Relaxed structures: Pm-3m ScPt3(111) on R-3m GeSb2Te4(0001)

4 cells of ScPt3(111) on 7 of GeSb2Te4(0001), with [1-10] along [41-50]; the film is strained by +0.3% and +0.3% in the plane and +0.0% along its normal. The learned potential PET-MAD placed the film on the substrate, for up to three pairs of terminations. DFT then relaxed up to 6 Å on each side of the interface, with the rest of the substrate held and the rest of the film rigid, and the same atoms of each slab alone.

The interface (14 Ge, 72 Pt, 28 Sb, 24 Sc and 56 Te atoms), relaxed in r2SCAN+rVV10:
194
Lattice="-2.1299 11.0674 0 -8.5197 -7.3783 0 0 0 51.84" pbc="T T F"
Te -8.518 -4.918 6.723
Te -6.388 -1.229 6.723
Te -2.128 -1.229 6.723
Te -8.518 2.46 6.723
Te -4.258 2.46 6.723
Te -6.388 6.149 6.723
Te -2.128 6.149 6.723
Sb -8.514 -2.457 8.422
Sb -4.254 -2.457 8.422
Sb -6.384 1.232 8.422
Sb -2.124 1.232 8.422
Sb -8.514 4.921 8.422
Sb -4.254 4.921 8.422
Sb -2.124 8.61 8.422
Te -8.518 -7.376 10.432
Te -6.388 -3.687 10.432
Te -8.518 0.002 10.432
Te -4.258 0.002 10.432
Te -6.388 3.691 10.432
Te -2.129 3.692 10.432
Te -4.259 7.381 10.432
Ge -8.52 -4.919 12.088
Ge -6.39 -1.23 12.088
Ge -2.13 -1.23 12.088
Ge -8.52 2.459 12.088
Ge -4.26 2.459 12.088
Ge -6.39 6.148 12.088
Ge -2.13 6.149 12.088
Te -8.52 -2.459 13.777
Te -4.26 -2.459 13.777
Te -6.39 1.23 13.777
Te -2.13 1.23 13.777
Te -8.52 4.919 13.777
Te -4.26 4.919 13.777
Te -2.13 8.608 13.777
Sb -6.39 -3.689 15.786
Sb -8.52 0 15.786
Sb -4.26 0 15.786
Sb 0 0 15.786
Sb -6.39 3.689 15.786
Sb -2.13 3.689 15.786
Sb -4.26 7.378 15.786
Te -8.52 -4.919 17.486
Te -6.39 -1.23 17.486
Te -2.13 -1.23 17.486
Te -8.52 2.459 17.486
Te -4.26 2.459 17.486
Te -6.39 6.148 17.486
Te -2.13 6.149 17.486
Te -8.52 -2.459 20.441
Te -4.26 -2.459 20.441
Te -6.39 1.23 20.441
Te -2.13 1.23 20.441
Te -8.52 4.919 20.441
Te -4.26 4.919 20.441
Te -2.13 8.608 20.441
Sb -6.39 -3.689 22.141
Sb -8.52 0 22.141
Sb -4.26 0 22.141
Sb 0 0 22.141
Sb -6.39 3.689 22.141
Sb -2.13 3.689 22.141
Sb -4.26 7.378 22.141
Te -8.52 -4.919 24.149
Te -6.39 -1.23 24.149
Te -2.13 -1.23 24.149
Te -8.52 2.459 24.149
Te -4.26 2.459 24.149
Te -6.39 6.148 24.149
Te -2.13 6.149 24.149
Ge -8.52 -2.459 25.838
Ge -4.26 -2.459 25.838
Ge -6.39 1.23 25.838
Ge -2.13 1.23 25.838
Ge -8.52 4.919 25.838
Ge -4.26 4.919 25.838
Ge -2.13 8.608 25.838
Te -10.647 3.688 27.417
Te -8.539 -0.052 27.544
Te -2.204 3.652 27.539
Te -6.398 3.768 27.523
Te -4.2 7.336 27.526
Te -6.332 -3.656 27.576
Te -4.314 0.037 27.564
Sb -8.41 -4.985 29.471
Sb -2.136 -1.099 29.47
Sb -8.639 2.41 29.472
Sb -4.303 2.548 29.54
Sb -2.151 6.099 29.549
Sb -6.3 6.157 29.528
Sb -6.403 -1.215 29.636
Te -2.124 1.299 31.184
Te -8.468 4.873 31.199
Te -2.202 8.604 31.214
Te -4.124 -2.084 31.408
Te -6.773 1.23 31.44
Te -8.26 -2.801 31.456
Te -4.224 4.95 31.588
Pt -8.979 -4.549 33.714
Pt -6.834 -2.74 33.726
Pt -2.092 -1.811 33.716
Pt -4.742 -0.869 33.718
Pt -7.407 0.002 33.723
Pt -10.092 0.951 33.727
Pt -2.58 0.986 33.716
Pt -7.906 2.771 33.706
Pt -3.113 3.721 33.727
Pt -5.807 4.625 33.736
Pt -8.435 5.536 33.718
Pt -3.679 6.501 33.734
Sc -9.572 -1.765 33.816
Sc -5.2 1.885 33.805
Sc -10.586 3.721 33.762
Sc -6.343 7.352 33.81
Sc -7.406 -4.272 35.98
Pt -5.28 -2.445 36.005
Pt -7.928 -1.485 36.006
Sc -3.128 -0.599 35.977
Pt -5.773 0.325 36.005
Sc -8.445 1.267 35.98
Pt -0.99 1.261 35.999
Pt -3.652 2.172 36.022
Pt -6.32 3.104 36.017
Pt -8.995 4.014 36.001
Pt -1.545 4.029 36.023
Sc -4.2 4.947 35.982
Pt -6.879 5.859 36.026
Pt -2.071 6.811 36.03
Pt -4.734 7.71 36.02
Pt -2.602 9.567 36.007
Pt -7.928 -5.817 38.292
Pt -5.798 -3.973 38.292
Pt -8.46 -3.051 38.292
Pt -3.668 -2.128 38.292
Sc -6.33 -1.206 38.292
Pt -8.993 -0.284 38.292
Pt -1.538 -0.284 38.292
Pt -4.201 0.639 38.292
Pt -6.863 1.561 38.292
Pt -9.525 2.483 38.292
Sc -2.071 2.483 38.292
Pt -4.733 3.405 38.292
Sc -7.395 4.328 38.292
Pt -2.603 5.25 38.292
Pt -5.266 6.172 38.292
Sc -3.136 8.017 38.292
Pt -8.993 -4.588 40.587
Pt -6.863 -2.743 40.587
Sc -9.525 -1.821 40.587
Pt -4.733 -0.899 40.587
Pt -7.395 0.024 40.587
Pt -10.058 0.946 40.587
Pt -2.603 0.946 40.587
Sc -5.266 1.868 40.587
Pt -7.928 2.791 40.587
Sc -10.59 3.713 40.587
Pt -3.136 3.713 40.587
Pt -5.798 4.635 40.587
Pt -8.46 5.557 40.587
Pt -3.668 6.48 40.587
Sc -6.33 7.402 40.587
Pt -4.201 9.247 40.587
Sc -7.397 -4.278 42.891
Pt -5.268 -2.432 42.855
Pt -7.925 -1.51 42.854
Sc -3.137 -0.589 42.891
Pt -5.8 0.331 42.855
Sc -8.462 1.255 42.891
Pt -1.008 1.257 42.855
Pt -3.665 2.179 42.854
Pt -6.333 3.102 42.855
Pt -8.99 4.023 42.854
Pt -1.54 4.02 42.855
Sc -4.202 4.944 42.891
Pt -6.865 5.864 42.855
Pt -2.073 6.791 42.855
Pt -4.73 7.712 42.854
Pt -2.605 9.553 42.855
Pt -7.92 -5.784 45.128
Pt -5.832 -3.976 45.128
Pt -8.442 -3.074 45.129
Pt -3.66 -2.095 45.128
Pt -8.985 -0.251 45.128
Pt -1.572 -0.287 45.128
Pt -4.182 0.615 45.129
Pt -6.896 1.558 45.128
Pt -9.507 2.46 45.129
Pt -4.725 3.438 45.128
Pt -2.637 5.247 45.128
Pt -5.247 6.149 45.129
Sc -6.335 -1.201 45.157
Sc -2.075 2.488 45.157
Sc -7.4 4.332 45.157
Sc -3.14 8.021 45.157

The strained slab of Pm-3m ScPt3(111) alone (72 Pt and 24 Sc atoms), relaxed in r2SCAN+rVV10:
96
Lattice="-2.1299 11.0674 0 -8.5197 -7.3783 0 0 0 25.6" pbc="T T F"
Pt -6.334 -5.463 7.127
Pt -8.966 -4.551 7.127
Pt -6.865 -2.743 7.13
Sc -9.517 -1.789 7.064
Pt -2.074 -1.774 7.127
Pt -4.706 -0.862 7.127
Pt -7.399 0.071 7.127
Pt -2.606 0.946 7.13
Pt -10.03 0.982 7.127
Sc -5.257 1.9 7.064
Pt -7.93 2.79 7.13
Sc -10.582 3.744 7.064
Pt -3.139 3.76 7.127
Pt -5.771 4.671 7.127
Pt -3.671 6.479 7.13
Sc -6.322 7.433 7.064
Sc -7.391 -4.261 9.339
Sc -3.131 -0.571 9.339
Sc -8.456 1.273 9.339
Sc -4.196 4.962 9.339
Pt -5.256 -2.419 9.386
Pt -7.93 -1.492 9.386
Pt -5.794 0.351 9.385
Pt -0.996 1.271 9.386
Pt -3.67 2.197 9.386
Pt -6.321 3.115 9.386
Pt -8.995 4.042 9.386
Pt -1.534 4.04 9.385
Pt -6.859 5.885 9.385
Pt -2.061 6.804 9.386
Pt -4.735 7.731 9.386
Pt -2.599 9.574 9.385
Pt -7.927 -5.807 11.653
Pt -5.797 -3.962 11.653
Pt -8.46 -3.04 11.653
Pt -3.667 -2.118 11.653
Sc -6.33 -1.196 11.653
Pt -8.992 -0.273 11.653
Pt -1.537 -0.273 11.653
Pt -4.2 0.649 11.653
Pt -6.862 1.571 11.653
Pt -9.525 2.494 11.653
Sc -2.07 2.494 11.653
Pt -4.732 3.416 11.653
Sc -7.395 4.338 11.653
Pt -2.602 5.26 11.653
Pt -5.265 6.183 11.653
Sc -3.135 8.027 11.653
Pt -8.992 -4.577 13.948
Pt -6.862 -2.733 13.948
Sc -9.525 -1.81 13.948
Pt -4.732 -0.888 13.948
Pt -7.395 0.034 13.948
Pt -10.057 0.956 13.948
Pt -2.602 0.956 13.948
Sc -5.265 1.879 13.948
Pt -7.927 2.801 13.948
Sc -10.59 3.723 13.948
Pt -3.135 3.723 13.948
Pt -5.797 4.646 13.948
Pt -8.46 5.568 13.948
Pt -3.667 6.49 13.948
Sc -6.33 7.412 13.948
Pt -4.2 9.257 13.948
Pt -5.267 -2.421 16.215
Pt -7.925 -1.5 16.215
Pt -5.799 0.341 16.216
Pt -1.008 1.268 16.215
Pt -3.665 2.189 16.215
Pt -6.332 3.112 16.215
Pt -8.989 4.034 16.215
Pt -1.539 4.03 16.216
Pt -6.864 5.875 16.216
Pt -2.073 6.802 16.215
Pt -4.73 7.723 16.215
Pt -2.604 9.564 16.216
Sc -7.396 -4.268 16.252
Sc -3.136 -0.579 16.252
Sc -8.461 1.266 16.252
Sc -4.201 4.955 16.252
Pt -7.919 -5.774 18.488
Pt -5.831 -3.966 18.489
Pt -8.441 -3.063 18.489
Pt -3.659 -2.085 18.488
Sc -6.335 -1.191 18.517
Pt -1.571 -0.276 18.489
Pt -8.984 -0.24 18.488
Pt -4.181 0.626 18.489
Pt -6.896 1.568 18.489
Pt -9.506 2.47 18.489
Sc -2.075 2.498 18.517
Pt -4.724 3.449 18.488
Sc -7.399 4.343 18.517
Pt -2.636 5.257 18.489
Pt -5.246 6.16 18.489
Sc -3.14 8.032 18.517
